Relaxed structures: Im-3m Na(100) on P6/mmm LaCu2(10-11)

5 cells of Na(100) on 4 of LaCu2(10-11), with [001] along [1-210]; the film is strained by +2.4% and +2.2% in the plane and −2.5% along its normal. The learned potential PET-MAD placed the film on the substrate, for up to three pairs of terminations. DFT then relaxed up to 6 Å on each side of the interface, with the rest of the substrate held and the rest of the film rigid, and the same atoms of each slab alone.

The interface (Cu40La20Na30), relaxed in r2SCAN+rVV10:
90
Lattice="4.2833 0 0 0 21.3794 0 0 0 38.4" pbc="T T F"
Cu 2.134 2.304 7.584
Cu 4.276 7.649 7.584
Cu 2.134 12.994 7.584
Cu 4.276 18.339 7.584
La 4.278 0.132 7.707
La 2.136 5.477 7.707
La 4.278 10.821 7.707
La 2.136 16.166 7.707
Cu 4.276 3.255 8.204
Cu 2.134 8.6 8.204
Cu 4.276 13.944 8.204
Cu 2.134 19.289 8.204
Cu 0.002 5.208 9.79
Cu 2.143 10.553 9.79
Cu 0.002 15.898 9.79
Cu 2.143 21.243 9.79
La 2.142 2.937 10.423
La 0 8.282 10.423
La 2.142 13.626 10.423
La 0 18.971 10.423
Cu 0.002 0.725 10.723
Cu 2.143 6.07 10.723
Cu 0.002 11.415 10.723
Cu 2.143 16.76 10.723
Cu 0 2.439 12.546
Cu 2.142 7.784 12.546
Cu 0 13.129 12.546
Cu 2.142 18.474 12.546
La 2.142 0.196 12.991
La 0 5.541 12.991
La 2.142 10.886 12.991
La 0 16.23 12.991
Cu 2.142 3.297 13.436
Cu 0 8.642 13.436
Cu 2.142 13.987 13.436
Cu 0 19.332 13.436
Cu 2.147 5.077 15.207
Cu 0.003 10.428 15.166
Cu 2.136 15.754 15.189
Cu 4.27 21.113 15.191
La 4.276 2.867 15.64
La 2.154 8.19 15.627
La 4.28 13.542 15.642
La 2.13 18.875 15.619
Cu 2.125 0.603 16.111
Cu 0.007 5.942 16.141
Cu 2.144 11.295 16.087
Cu 4.276 16.609 16.105
Cu 4.272 18.349 17.837
Cu 2.11 2.357 17.868
Cu 0.051 7.676 17.919
Cu 2.124 12.991 17.903
La 4.248 0.098 18.241
La 0.003 10.762 18.186
La 2.129 16.025 18.245
La 2.154 5.466 18.288
Cu 4.247 3.256 18.725
Cu 2.207 8.572 18.674
Cu 2.131 19.202 18.669
Cu 4.258 13.833 18.813
Na 0.038 18.036 20.605
Na 2.034 2.595 20.705
Na 2.017 12.589 20.75
Na 0.29 8.129 20.816
Na 2.054 20.598 21.342
Na 4.071 5.087 21.903
Na 4.103 14.933 21.937
Na 3.886 10.598 22.936
Na 4.13 1.496 23.14
Na 4.026 18.928 23.659
Na 1.903 7.861 24.45
Na 1.905 16.433 24.747
Na 1.924 3.98 24.83
Na 1.819 12.737 24.797
Na 1.911 21.132 25.25
Na 4.036 1.788 27.065
Na 4.036 6.064 27.065
Na 4.036 10.34 27.065
Na 4.036 14.616 27.065
Na 4.036 18.892 27.065
Na 1.882 3.911 29.095
Na 1.882 8.187 29.095
Na 1.882 12.463 29.095
Na 1.882 16.739 29.095
Na 1.882 21.015 29.095
Na 4.024 1.777 31.132
Na 4.024 6.053 31.132
Na 4.024 10.329 31.132
Na 4.024 14.605 31.132
Na 4.024 18.881 31.132

The strained slab of Im-3m Na(100) alone (Na30), relaxed in r2SCAN+rVV10:
30
Lattice="4.2833 0 0 0 21.3794 0 0 0 24" pbc="T T F"
Na 1.883 3.916 6.805
Na 1.877 8.208 6.806
Na 1.879 12.47 6.807
Na 1.877 16.744 6.807
Na 1.874 21.019 6.81
Na 4.019 1.779 8.914
Na 4.021 6.059 8.906
Na 4.019 10.337 8.92
Na 4.017 14.606 8.91
Na 4.016 18.878 8.913
Na 1.878 3.919 10.961
Na 1.878 8.19 10.963
Na 1.877 12.473 10.967
Na 1.876 16.74 10.963
Na 1.876 21.017 10.963
Na 4.019 1.776 13.015
Na 4.019 6.051 13.015
Na 4.019 10.327 13.015
Na 4.019 14.603 13.015
Na 4.019 18.879 13.015
Na 1.866 3.899 15.044
Na 1.866 8.175 15.044
Na 1.866 12.45 15.044
Na 1.866 16.726 15.044
Na 1.866 21.002 15.044
Na 4.008 1.765 17.081
Na 4.008 6.041 17.081
Na 4.008 10.316 17.081
Na 4.008 14.592 17.081
Na 4.008 18.868 17.081
